Relaxed structures: Fm-3m BaF2(111) on P41212 TeO2(110)

6 cells of BaF2(111) on 2 of TeO2(110), with [1-21] along [001]; the film is strained by +3.5% and +0.8% in the plane and −1.6% along its normal. The learned potential PET-MAD placed the film on the substrate, for up to three pairs of terminations. DFT then relaxed up to 6 Å on each side of the interface, with the rest of the substrate held and the rest of the film rigid, and the same atoms of each slab alone.

The interface (36 Ba, 72 F, 96 O and 48 Te atoms), relaxed in r2SCAN+rVV10:
252
Lattice="0 7.6001 0 -13.5083 0 0 0 0 56" pbc="T T F"
O -8.707 0.999 6.981
O -1.953 0.999 6.981
Te -13.436 0.448 7.445
Te -6.682 0.448 7.445
Te -10.224 1.982 7.449
Te -3.47 1.982 7.449
O -11.292 0.449 7.714
O -4.538 0.449 7.714
O -13.38 1.951 8.557
O -6.626 1.951 8.557
O -7.098 6.646 8.582
O -0.343 6.646 8.582
O -9.777 2.397 9.26
O -3.023 2.397 9.26
O -10.597 5.323 9.323
O -3.843 5.323 9.323
O -8.072 4.394 10.068
O -1.318 4.394 10.068
O -12.178 3.455 10.41
O -5.424 3.455 10.41
Te -10.144 4.003 10.486
Te -3.39 4.003 10.486
Te -6.894 5.776 10.579
Te -0.14 5.776 10.579
Te -13.394 2.041 10.684
Te -6.64 2.041 10.684
Te -10.146 7.571 10.774
Te -3.392 7.571 10.774
O -12.237 0.549 10.853
O -5.483 0.549 10.853
O -8.149 7.1 11.136
O -1.395 7.1 11.136
O -9.803 1.386 11.999
O -3.049 1.386 11.999
O -10.64 6.176 11.984
O -3.886 6.176 11.984
O -7.152 5.154 12.618
O -0.398 5.154 12.618
O -13.082 2.323 12.759
O -6.328 2.323 12.759
O -8.795 3.311 13.625
O -2.041 3.311 13.625
O -11.467 4.289 13.625
O -4.713 4.289 13.625
Te -6.754 3.8 13.878
Te 0 3.8 13.878
Te -9.977 1.9 14.032
Te -3.223 1.9 14.032
Te -10.286 5.7 14.032
Te -3.531 5.7 14.032
Te -6.754 0 14.186
Te 0 0 14.186
O -8.795 0.489 14.439
O -2.041 0.489 14.439
O -11.467 7.111 14.439
O -4.713 7.111 14.439
O -13.101 1.411 15.368
O -6.347 1.411 15.368
O -7.161 6.189 15.368
O -0.407 6.189 15.368
O -9.724 2.389 16.073
O -2.97 2.389 16.073
O -10.539 5.211 16.073
O -3.784 5.211 16.073
O -12.172 3.311 17.002
O -5.418 3.311 17.002
O -8.09 4.289 17.002
O -1.336 4.289 17.002
Te -10.131 3.8 17.255
Te -3.377 3.8 17.255
Te -13.354 1.9 17.409
Te -6.6 1.9 17.409
Te -6.909 5.7 17.409
Te -0.154 5.7 17.409
Te -10.131 0 17.564
Te -3.377 0 17.564
O -12.172 0.489 17.816
O -5.418 0.489 17.816
O -8.09 7.111 17.816
O -1.336 7.111 17.816
O -9.724 1.411 18.745
O -2.97 1.411 18.745
O -10.539 6.189 18.745
O -3.784 6.189 18.745
O -13.101 2.389 19.451
O -6.347 2.389 19.451
O -7.161 5.211 19.451
O -0.407 5.211 19.451
O -8.795 3.311 20.379
O -2.041 3.311 20.379
O -11.467 4.289 20.379
O -4.713 4.289 20.379
Te -6.754 3.8 20.632
Te 0 3.8 20.632
Te -9.977 1.9 20.786
Te -3.223 1.9 20.786
Te -10.286 5.7 20.786
Te -3.531 5.7 20.786
Te -6.754 0 20.941
Te 0 0 20.941
O -8.795 0.489 21.194
O -2.041 0.489 21.194
O -11.467 7.111 21.194
O -4.713 7.111 21.194
O -0.41 6.113 22.031
O -7.158 6.116 22.058
O -13.14 1.347 22.233
O -6.341 1.349 22.191
O -9.63 2.372 22.833
O -2.888 2.421 22.83
O -10.462 5.194 22.813
O -3.764 5.181 22.823
O -12.114 3.292 23.601
O -5.392 3.285 23.815
O -8.061 4.335 23.912
O -1.292 4.384 23.946
Te -10.135 3.773 24.016
Te -3.386 3.788 24.055
Te -6.908 5.812 24.107
Te -0.149 5.868 24.107
Te -6.652 1.921 24.228
Te -13.346 1.983 24.196
Te -10.145 0.166 24.331
Te -3.365 0.226 24.342
O -1.324 7.329 24.289
O -8.119 7.224 24.356
O -5.491 0.548 24.777
O -12.208 0.613 24.767
O -2.951 1.56 25.504
O -10.492 6.136 25.51
O -9.682 1.41 25.554
O -3.567 6.28 25.559
O -12.93 3.088 26.237
O -0.307 5.816 26.212
O -6.71 2.671 26.263
O -7.115 5.705 26.25
O -4.868 4.521 27.217
Te -6.862 4.168 27.314
O -9.146 4.255 27.251
Te -9.933 5.921 27.344
Te -13.402 4.447 27.374
Te -4.104 6.268 27.429
O -11.628 5.202 27.96
O -2.552 5.688 28.17
F -9.348 5.923 29.783
F -5.047 6.011 29.765
F -7.117 2.204 30.023
F -11.643 2.123 30.057
F -2.622 2.103 30.065
F -0.272 5.893 30.101
Ba -0.384 0.833 30.682
Ba -9.383 0.953 30.71
Ba -4.872 0.954 30.728
Ba -2.577 4.664 30.654
Ba -11.622 4.637 30.799
Ba -7.133 4.696 30.866
F -0.361 3.384 31.592
F -9.35 3.458 31.632
F -4.888 3.497 31.594
F -11.531 7.202 31.592
F -7.157 7.241 31.598
F -2.692 7.189 31.577
F -0.37 0.847 33.315
F -9.367 0.894 33.333
F -4.88 0.893 33.335
F -11.622 4.667 33.418
F -7.119 4.685 33.432
F -2.613 4.671 33.368
Ba -4.842 3.428 34.234
Ba -0.38 3.41 34.211
Ba -11.628 7.223 34.215
Ba -7.125 7.243 34.236
Ba -2.616 7.207 34.202
Ba -9.382 3.416 34.261
F -11.623 2.166 35.078
F -7.12 2.166 35.078
F -2.618 2.166 35.078
F -9.372 5.966 35.078
F -4.869 5.966 35.078
F -0.366 5.966 35.078
F -9.372 3.411 36.876
F -4.869 3.411 36.876
F -0.367 3.411 36.876
F -11.623 7.212 36.876
F -7.121 7.212 36.876
F -2.618 7.212 36.876
Ba -11.623 2.156 37.724
Ba -7.12 2.156 37.724
Ba -2.618 2.156 37.724
Ba -9.372 5.956 37.724
Ba -4.869 5.956 37.724
Ba -0.366 5.956 37.724
F -9.372 0.9 38.573
F -4.869 0.9 38.573
F -0.366 0.9 38.573
F -11.623 4.7 38.573
F -7.12 4.7 38.573
F -2.618 4.7 38.573
F -11.623 2.145 40.371
F -7.121 2.145 40.371
F -2.618 2.145 40.371
F -9.372 5.945 40.371
F -4.869 5.945 40.371
F -0.367 5.945 40.371
Ba -9.372 0.889 41.22
Ba -4.869 0.889 41.22
Ba -0.366 0.889 41.22
Ba -11.623 4.689 41.22
Ba -7.12 4.689 41.22
Ba -2.618 4.689 41.22
F -9.372 3.433 42.069
F -4.869 3.433 42.069
F -0.366 3.433 42.069
F -11.623 7.233 42.069
F -7.12 7.233 42.069
F -2.618 7.233 42.069
F -9.372 0.878 43.866
F -4.869 0.878 43.866
F -0.367 0.878 43.866
F -11.623 4.678 43.866
F -7.121 4.678 43.866
F -2.618 4.678 43.866
Ba -9.378 3.424 44.727
Ba -4.875 3.424 44.727
Ba -0.373 3.424 44.727
Ba -11.63 7.224 44.727
Ba -7.127 7.224 44.727
Ba -2.624 7.224 44.727
F -11.622 2.171 45.594
F -7.12 2.171 45.594
F -2.617 2.171 45.594
F -9.371 5.971 45.594
F -4.868 5.971 45.594
F -0.365 5.971 45.594
F -9.372 3.413 47.352
F -4.87 3.413 47.352
F -0.367 3.413 47.352
F -11.624 7.213 47.352
F -7.121 7.213 47.352
F -2.618 7.213 47.352
Ba -11.627 2.154 48.212
Ba -7.124 2.154 48.212
Ba -2.621 2.154 48.212
Ba -9.375 5.954 48.212
Ba -4.872 5.954 48.212
Ba -0.37 5.954 48.212
F -9.37 0.894 48.974
F -4.868 0.894 48.974
F -0.365 0.894 48.974
F -11.622 4.694 48.974
F -7.119 4.694 48.974
F -2.616 4.694 48.974

The strained slab of Fm-3m BaF2(111) alone (36 Ba and 72 F atoms), relaxed in r2SCAN+rVV10:
108
Lattice="0 7.6001 0 -13.5083 0 0 0 0 33.6" pbc="T T F"
F -11.619 2.129 7.305
F -7.115 2.128 7.302
F -2.612 2.128 7.302
F -9.366 5.929 7.299
F -4.865 5.928 7.304
F -0.364 5.927 7.302
Ba -9.369 0.866 8.06
Ba -4.868 0.866 8.061
Ba -0.367 0.864 8.06
Ba -11.62 4.664 8.062
Ba -7.117 4.667 8.062
Ba -2.612 4.665 8.062
F -9.366 3.408 8.923
F -4.865 3.408 8.923
F -0.361 3.408 8.923
F -11.618 7.21 8.921
F -7.115 7.21 8.922
F -2.611 7.21 8.922
F -9.368 0.859 10.677
F -4.864 0.86 10.675
F -0.362 0.859 10.676
F -11.619 4.659 10.677
F -7.117 4.66 10.678
F -2.614 4.66 10.676
Ba -9.369 3.405 11.546
Ba -4.866 3.403 11.544
Ba -0.363 3.402 11.545
Ba -11.619 7.204 11.544
Ba -7.117 7.204 11.545
Ba -2.614 7.202 11.544
F -11.617 2.151 12.405
F -7.114 2.151 12.405
F -2.611 2.151 12.405
F -9.366 5.95 12.405
F -4.863 5.95 12.405
F -0.36 5.95 12.405
F -9.366 3.396 14.203
F -4.863 3.396 14.203
F -0.36 3.396 14.203
F -11.617 7.196 14.203
F -7.115 7.196 14.203
F -2.612 7.196 14.203
Ba -11.617 2.14 15.052
Ba -7.114 2.14 15.052
Ba -2.611 2.14 15.052
Ba -9.366 5.94 15.052
Ba -4.863 5.94 15.052
Ba -0.36 5.94 15.052
F -9.366 0.884 15.901
F -4.863 0.884 15.901
F -0.36 0.884 15.901
F -11.617 4.684 15.901
F -7.114 4.684 15.901
F -2.611 4.684 15.901
F -11.617 2.129 17.698
F -7.115 2.129 17.698
F -2.612 2.129 17.698
F -9.366 5.929 17.698
F -4.863 5.929 17.698
F -0.36 5.929 17.698
Ba -9.366 0.873 18.547
Ba -4.863 0.873 18.547
Ba -0.36 0.873 18.547
Ba -11.617 4.673 18.547
Ba -7.114 4.673 18.547
Ba -2.611 4.673 18.547
F -9.366 3.417 19.396
F -4.863 3.417 19.396
F -0.36 3.417 19.396
F -11.617 7.217 19.396
F -7.114 7.217 19.396
F -2.611 7.217 19.396
F -9.366 0.862 21.194
F -4.863 0.862 21.194
F -0.36 0.862 21.194
F -11.617 4.662 21.194
F -7.115 4.662 21.194
F -2.612 4.662 21.194
Ba -9.372 3.408 22.054
Ba -4.869 3.408 22.054
Ba -0.366 3.408 22.054
Ba -11.623 7.208 22.054
Ba -7.12 7.208 22.054
Ba -2.618 7.208 22.054
F -11.616 2.155 22.922
F -7.113 2.155 22.922
F -2.611 2.155 22.922
F -9.365 5.955 22.922
F -4.862 5.955 22.922
F -0.359 5.955 22.922
F -9.366 3.397 24.68
F -4.863 3.397 24.68
F -0.36 3.397 24.68
F -11.617 7.197 24.68
F -7.115 7.197 24.68
F -2.612 7.197 24.68
Ba -11.62 2.138 25.54
Ba -7.117 2.138 25.54
Ba -2.615 2.138 25.54
Ba -9.369 5.938 25.54
Ba -4.866 5.938 25.54
Ba -0.363 5.938 25.54
F -9.364 0.878 26.301
F -4.861 0.878 26.301
F -0.359 0.878 26.301
F -11.616 4.678 26.301
F -7.113 4.678 26.301
F -2.61 4.678 26.301

The interface (36 Ba, 72 F, 96 O and 48 Te atoms), relaxed in r2SCAN+rVV10:
252
Lattice="0 7.6001 0 -13.5083 0 0 0 0 56" pbc="T T F"
O -8.369 2.938 6.869
O -1.615 2.938 6.869
Te -9.871 2.231 7.565
Te -3.117 2.231 7.565
Te -7.262 7.58 7.674
Te -0.508 7.58 7.674
O -9.163 0.399 7.871
O -2.409 0.399 7.871
O -7.305 6.059 8.741
O -0.55 6.059 8.741
O -13.187 1.213 8.791
O -6.433 1.213 8.791
O -9.71 2.478 9.474
O -2.956 2.478 9.474
O -10.588 5.314 9.578
O -3.834 5.314 9.578
O -12.237 3.252 10.347
O -5.483 3.252 10.347
O -8.152 4.215 10.599
O -1.398 4.215 10.599
Te -10.238 3.938 10.725
Te -3.483 3.938 10.725
Te -6.966 5.653 10.822
Te -0.212 5.653 10.822
Te -13.419 1.886 10.865
Te -6.665 1.886 10.865
Te -10.203 7.555 10.995
Te -3.449 7.555 10.995
O -8.158 7.076 11.223
O -1.403 7.076 11.223
O -12.25 0.441 11.295
O -5.496 0.441 11.295
O -9.763 1.356 12.214
O -3.009 1.356 12.214
O -10.59 6.146 12.212
O -3.836 6.146 12.212
O -13.097 2.395 12.879
O -6.343 2.395 12.879
O -7.132 5.246 12.922
O -0.378 5.246 12.922
O -8.795 3.311 13.836
O -2.041 3.311 13.836
O -11.467 4.289 13.836
O -4.713 4.289 13.836
Te -6.754 3.8 14.089
Te 0 3.8 14.089
Te -9.977 1.9 14.243
Te -3.223 1.9 14.243
Te -10.286 5.7 14.243
Te -3.531 5.7 14.243
Te -6.754 0 14.397
Te 0 0 14.397
O -8.795 0.489 14.65
O -2.041 0.489 14.65
O -11.467 7.111 14.65
O -4.713 7.111 14.65
O -13.101 1.411 15.579
O -6.347 1.411 15.579
O -7.161 6.189 15.579
O -0.407 6.189 15.579
O -9.724 2.389 16.285
O -2.97 2.389 16.285
O -10.539 5.211 16.285
O -3.784 5.211 16.285
O -12.172 3.311 17.213
O -5.418 3.311 17.213
O -8.09 4.289 17.213
O -1.336 4.289 17.213
Te -10.131 3.8 17.466
Te -3.377 3.8 17.466
Te -13.354 1.9 17.62
Te -6.6 1.9 17.62
Te -6.909 5.7 17.62
Te -0.154 5.7 17.62
Te -10.131 0 17.775
Te -3.377 0 17.775
O -12.172 0.489 18.028
O -5.418 0.489 18.028
O -8.09 7.111 18.028
O -1.336 7.111 18.028
O -9.724 1.411 18.956
O -2.97 1.411 18.956
O -10.539 6.189 18.956
O -3.784 6.189 18.956
O -13.101 2.389 19.661
O -6.347 2.389 19.661
O -7.161 5.211 19.661
O -0.407 5.211 19.661
O -8.795 3.311 20.59
O -2.041 3.311 20.59
O -11.467 4.289 20.59
O -4.713 4.289 20.59
Te -6.754 3.8 20.843
Te 0 3.8 20.843
Te -9.977 1.9 20.997
Te -3.223 1.9 20.997
Te -10.286 5.7 20.997
Te -3.531 5.7 20.997
Te -6.754 0 21.152
Te 0 0 21.152
O -8.795 0.489 21.405
O -2.041 0.489 21.405
O -11.467 7.111 21.405
O -4.713 7.111 21.405
O -13.146 1.431 22.339
O -6.416 1.441 22.347
O -0.395 6.177 22.326
O -7.193 6.209 22.364
O -2.891 2.354 23.015
O -3.729 5.187 23.017
O -9.641 2.344 23.061
O -10.46 5.139 23.058
O -1.267 4.242 23.824
O -5.311 3.294 23.866
O -12.106 3.245 24.01
O -7.981 4.245 24.134
Te -3.271 3.78 24.198
Te -10.07 3.734 24.262
Te -0.086 5.654 24.31
Te -3.245 0.133 24.419
Te -13.3 1.826 24.392
Te -6.457 1.903 24.412
Te -6.808 5.714 24.39
Te -10.045 0.046 24.629
O -12.13 0.399 24.633
O -5.313 0.438 24.617
O -1.245 7.038 24.795
O -8.037 6.988 24.999
O -3.737 6.239 25.614
O -2.853 1.402 25.667
O -9.751 1.389 25.811
O -10.7 6.189 25.845
O -0.516 4.926 26.296
O -5.77 2.436 26.424
O -12.93 2.268 26.518
O -6.605 5.172 26.51
Te -3.1 6.248 27.447
Te -13.384 3.716 27.549
Te -5.756 3.901 27.548
O -3.844 4.405 27.541
O -11.539 4.382 27.809
Te -10.944 6.272 27.782
O -12.553 7.053 28.016
O -4.476 7.09 28.247
F -2.221 5.917 29.829
F -13.441 2.273 29.987
F -4.568 2.336 30.18
F -11.099 5.963 30.153
F -8.937 2.219 30.26
F -6.788 5.959 30.253
Ba -13.478 7.297 30.694
Ba -2.296 3.462 30.838
Ba -4.558 7.335 30.834
Ba -11.179 3.411 30.882
Ba -6.763 3.499 31.044
Ba -8.889 7.307 30.965
F -2.204 0.91 31.637
F -13.493 4.754 31.64
F -11.249 0.888 31.699
F -6.726 0.947 31.812
F -9.019 4.746 31.806
F -4.435 4.787 31.759
F -13.489 7.29 33.428
F -11.253 3.474 33.492
F -2.217 3.481 33.452
F -8.979 7.304 33.543
F -4.462 7.309 33.544
F -6.725 3.506 33.604
Ba -2.217 0.938 34.329
Ba -13.488 4.758 34.317
Ba -11.256 0.936 34.356
Ba -6.709 0.942 34.415
Ba -8.998 4.747 34.403
Ba -4.46 4.767 34.376
F -13.482 2.203 35.218
F -8.98 2.203 35.218
F -4.477 2.203 35.218
F -11.231 6.003 35.218
F -6.728 6.003 35.218
F -2.225 6.003 35.218
F -11.231 0.958 37.016
F -6.729 0.958 37.016
F -2.226 0.958 37.016
F -13.483 4.758 37.016
F -8.98 4.758 37.016
F -4.477 4.758 37.016
Ba -13.482 2.214 37.864
Ba -8.98 2.214 37.864
Ba -4.477 2.214 37.864
Ba -11.231 6.014 37.864
Ba -6.728 6.014 37.864
Ba -2.225 6.014 37.864
F -11.231 3.47 38.713
F -6.728 3.47 38.713
F -2.225 3.47 38.713
F -13.482 7.27 38.713
F -8.98 7.27 38.713
F -4.477 7.27 38.713
F -13.483 2.225 40.511
F -8.98 2.225 40.511
F -4.477 2.225 40.511
F -11.231 6.025 40.511
F -6.729 6.025 40.511
F -2.226 6.025 40.511
Ba -11.231 3.481 41.36
Ba -6.728 3.481 41.36
Ba -2.225 3.481 41.36
Ba -13.482 7.281 41.36
Ba -8.98 7.281 41.36
Ba -4.477 7.281 41.36
F -11.231 0.936 42.209
F -6.728 0.936 42.209
F -2.225 0.936 42.209
F -13.482 4.736 42.209
F -8.98 4.736 42.209
F -4.477 4.736 42.209
F -11.231 3.491 44.006
F -6.729 3.491 44.006
F -2.226 3.491 44.006
F -13.483 7.291 44.006
F -8.98 7.291 44.006
F -4.477 7.291 44.006
Ba -11.237 0.946 44.867
Ba -6.735 0.946 44.867
Ba -2.232 0.946 44.867
Ba -13.489 4.746 44.867
Ba -8.986 4.746 44.867
Ba -4.483 4.746 44.867
F -13.482 2.199 45.735
F -8.979 2.199 45.735
F -4.476 2.199 45.735
F -11.23 5.999 45.735
F -6.727 5.999 45.735
F -2.225 5.999 45.735
F -11.232 0.957 47.492
F -6.729 0.957 47.492
F -2.226 0.957 47.492
F -13.483 4.757 47.492
F -8.98 4.757 47.492
F -4.477 4.757 47.492
Ba -13.486 2.215 48.352
Ba -8.983 2.215 48.352
Ba -4.48 2.215 48.352
Ba -11.234 6.015 48.352
Ba -6.732 6.015 48.352
Ba -2.229 6.015 48.352
F -11.229 3.475 49.114
F -6.727 3.475 49.114
F -2.224 3.475 49.114
F -13.481 7.275 49.114
F -8.978 7.275 49.114
F -4.475 7.275 49.114
